Relaxed crystal structures

Mg2HgSe3 (P-4m2), relaxed in r2SCAN+rVV10:
{"group": "P-4m2", "cell": {"a": 4.251, "c": 17.927}, "sites": [["Hg", "2g", 0, 0.5, 0.0884], ["Mg", "2g", 0, 0.5, 0.7428], ["Mg", "2g", 0, 0.5, 0.419], ["Se", "1a", 0, 0, 0], ["Se", "2f", 0.5, 0.5, 0.1775], ["Se", "2e", 0, 0, 0.3381], ["Se", "1c", 0.5, 0.5, 0.5]]}
